Relaxed surfaces of NaVO3 (R3c)

Miller indices refer to the conventional cell with roughly a = 5.3 Å, c = 13.3 Å. A slab's termination, or an adsorbate's site, needn't be the most stable one. Unless it was free, the lattice is the bulk crystal's, which may come from another functional.

A (10-14) slab (8 Na, 24 O and 8 V atoms), relaxed in r2SCAN+rVV10 with the first 16 atoms held:
40
Lattice="5.258 0 0 0 7.5018 0 0 0 25.5183" pbc="T T F"
Na 0 1.788 11.308
V 2.629 3.685 11.278
Na 0 5.539 11.308
V 2.629 7.436 11.278
O 2.338 1.587 11.554
O 2.92 5.338 11.554
O 4.105 3.249 12.759
O 1.153 7 12.759
O 1.444 3.656 13.055
O 3.814 7.407 13.055
Na 2.629 1.723 13.983
V 0 3.62 13.953
Na 2.629 5.474 13.983
V 0 7.371 13.953
O 0.291 1.522 14.228
O 4.967 5.273 14.228
Na 3.518 5.687 7.067
O 0.23 6.722 7.411
O 2.677 0.187 7.593
O 2.211 3.866 7.595
O 4.872 4.144 7.818
Na 3.665 2.137 7.969
V 1.218 0.088 8.347
O 0.593 1.753 8.529
V 0.917 3.509 8.528
O 1.434 6.939 10.02
O 3.689 3.233 10.136
O 1.114 3.848 10.314
O 4.001 0.003 10.411
O 3.766 3.285 15.365
O 1.361 6.811 15.362
O 3.98 0.06 15.916
O 1.073 3.474 15.97
V 2.672 3.622 16.621
Na 5.187 5.439 16.613
V 2.516 6.984 16.606
Na 5.171 1.704 16.992
O 2.92 5.322 17.171
O 1.782 0.339 17.768
O 3.059 2.669 17.865

A (11-20) slab (8 Na, 24 O and 8 V atoms), relaxed in r2SCAN+rVV10 with the first 16 atoms held:
40
Lattice="5.3507 0 0 0.1838 7.4996 0 0 0 25.595" pbc="T T F"
O 5.208 5.409 11.192
V 0 0 11.483
Na 2.691 1.854 11.483
V 0.092 3.75 11.483
Na 2.783 5.604 11.483
O 5.116 1.659 11.774
O 1.368 7.099 12.636
O 3.666 3.764 12.668
O 0.99 3.764 12.927
O 4.044 7.099 12.959
O 2.441 1.659 13.821
V 2.675 0 14.112
Na 5.366 1.854 14.112
V 2.767 3.75 14.112
Na 5.458 5.604 14.112
O 2.533 5.409 14.403
O 4.035 3.623 7.67
O 4.14 7.211 7.875
O 2.334 1.68 8.571
Na 5.307 1.783 8.716
V 2.909 3.638 8.847
Na 5.417 5.487 8.809
O 2.419 5.369 8.89
V 2.921 7.476 8.921
O 1.017 7.471 9.987
O 1.162 3.363 10.225
O 3.866 3.385 10.186
O 3.534 0.015 10.395
O 0.859 0.015 15.2
O 1.191 3.385 15.409
O 3.837 3.363 15.37
O 3.693 7.471 15.608
V 0.234 3.638 16.748
O 5.095 5.369 16.705
V 0.245 7.476 16.674
Na 2.742 5.487 16.786
Na 2.632 1.783 16.879
O 5.009 1.68 17.024
O 1.464 7.211 17.72
O 1.36 3.623 17.925

A (10-14) slab (8 Na, 24 O and 8 V atoms), relaxed in r2SCAN+rVV10 with the first 20 atoms held:
40
Lattice="5.258 0 0 0 7.5018 0 0 0 24.3127" pbc="T T F"
O 3.782 3.445 10.085
O 1.476 7.196 10.085
O 4.073 0.102 10.381
O 1.185 3.853 10.381
V 2.629 0.066 11.278
Na 0 1.919 11.308
V 2.629 3.816 11.278
Na 0 5.67 11.308
O 2.338 1.718 11.554
O 2.92 5.469 11.554
O 4.105 3.38 12.759
O 1.153 7.131 12.759
O 3.814 0.037 13.055
O 1.444 3.787 13.055
V 0 0 13.953
Na 2.629 1.854 13.983
V 0 3.751 13.953
Na 2.629 5.605 13.983
O 0.291 1.653 14.228
O 4.967 5.404 14.228
O 4.052 3.564 7.401
O 1.206 7.315 7.401
O 3.912 0.12 7.592
O 1.346 3.871 7.592
Na 2.472 1.874 7.65
Na 2.786 5.625 7.65
V 0.019 0.063 8.522
V 5.239 3.814 8.522
O 0.258 1.807 8.901
O 5 5.558 8.901
O 3.868 3.355 15.658
O 1.391 7.106 15.658
O 1.143 3.684 15.905
O 4.115 7.435 15.905
Na 0.116 1.719 16.514
Na 5.142 5.47 16.514
V 2.604 3.642 16.728
V 2.654 7.392 16.728
O 2.451 1.598 17.297
O 2.807 5.349 17.297

A (01-12) slab (6 Na, 18 O and 6 V atoms), relaxed in r2SCAN+rVV10 with the first 10 atoms held:
30
Lattice="5.258 0 0 0 5.3507 0 0 0 24.5738" pbc="T T F"
O 1.153 1.368 11.16
O 1.476 4.044 11.16
V 0 0.184 11.56
O 3.814 1.082 11.575
V 2.629 2.859 11.56
O 4.073 3.758 11.575
O 2.338 2.625 13.219
O 0.291 5.3 13.219
Na 2.629 0.199 13.414
Na 0 2.875 13.414
O 0.46 0.334 6.673
O 3.867 3.576 7.103
O 3.105 0.809 7.497
V 4.581 5.142 7.62
O 1.186 2.959 7.671
V 2.722 2.502 7.862
O 4.994 5.197 9.309
O 2.99 2.547 9.544
Na 2.518 0.098 9.718
Na 0.049 2.804 9.684
O 4.108 1.458 14.988
O 3.776 4.135 14.986
V 0.021 0.258 15.347
O 1.459 1.188 15.299
V 2.602 2.935 15.338
O 1.163 3.865 15.294
Na 2.715 0.2 16.94
Na 5.167 2.874 16.937
O 5.065 0.042 17.008
O 2.815 2.716 17

A (01-15) slab (20 Na, 60 O and 20 V atoms), relaxed in r2SCAN+rVV10 with the first 34 atoms held:
100
Lattice="9.161 0 0 -3.0179 10.0737 0 0 0 26.2517" pbc="T T F"
V 0.107 2.777 11.586
V -1.402 7.813 11.586
O 1.628 2.028 11.73
O 0.119 7.065 11.73
O 5.231 4.615 11.842
O 3.722 9.652 11.842
O 0.465 4.391 11.983
O -1.044 9.428 11.983
Na 6.206 1.859 12.125
Na 4.697 6.896 12.125
V 3.179 0.952 12.729
V 1.67 5.989 12.729
O 4.038 2.413 12.873
O 2.529 7.45 12.873
O 8.47 2.234 12.985
O 6.961 7.271 12.985
O 2.857 4.837 13.126
O 1.348 9.874 13.126
Na 0.116 0.035 13.268
Na -1.393 5.072 13.268
V 4.742 4.165 13.872
V 3.233 9.202 13.872
O 6.262 3.417 14.016
O 4.753 8.454 14.016
O 2.213 0.967 14.129
O 0.704 6.004 14.129
O 6.608 0.743 14.269
O 5.099 5.78 14.269
Na 1.679 3.247 14.411
Na 0.17 8.284 14.411
V 7.813 2.341 15.015
V 6.304 7.378 15.015
O -0.489 3.802 15.159
O -1.998 8.838 15.159
O 0.251 8.894 6.945
O 0.25 2.702 7.063
Na 2.785 9.324 7.356
Na 4.548 4.418 7.486
O 2.337 4.559 7.793
O 0.532 6.261 7.977
V 1.441 3.08 8.099
O 3.816 6.653 8.053
O 5.471 1.29 8.176
O 2.627 1.736 8.24
V 0.242 7.961 8.274
Na 7.605 2.276 8.595
O 6.218 4.893 8.748
V 2.355 6.246 8.699
Na 5.971 7.275 8.812
O 1.826 8.087 9.007
O 4.326 9.377 8.974
V 4.195 1.71 9.159
O -1.027 8.253 9.404
O 0.73 3.264 9.608
O 4.514 3.26 9.65
Na 1.609 0.389 9.912
Na -0.114 5.353 9.979
O 2.41 5.846 10.333
V 6.295 4.619 10.43
O 8.666 1.102 10.51
V 4.843 9.662 10.516
O 3.916 0.775 10.577
O 7.454 3.373 10.719
O 7.116 6.074 10.774
O 5.954 8.402 10.856
Na 1.679 8.78 11.114
Na 3.045 3.784 11.16
O 3.951 3.625 15.255
Na 3.057 6.381 15.337
O 2.464 8.652 15.26
O -1.713 6.241 15.443
O -0.227 1.171 15.457
Na 4.643 1.387 15.49
V 1.644 0.458 16.238
V 0.212 5.567 16.283
O 0.185 9.812 16.308
O 6.756 2.395 16.434
O 1.718 4.782 16.392
O 5.275 7.414 16.494
O 1.985 2.143 16.577
O 0.579 7.214 16.579
Na 6.252 4.642 16.734
Na 4.678 9.744 16.938
O 5.409 0.19 17.549
V 2.959 3.487 17.48
V 1.463 8.847 17.455
O -2.123 9.932 17.549
O -0.653 5.101 17.603
O 4.064 5.128 17.586
O 4.286 2.489 17.849
V 4.37 6.78 17.934
O 2.926 7.699 17.93
V 6.221 2.045 18.151
Na -1.518 7.741 18.432
O 7.472 1.163 18.75
O 6.456 3.497 18.847
O 2.098 3.587 18.824
O 0.563 8.79 18.774
Na -0.225 3.16 18.869
O 5.398 7.031 19.158
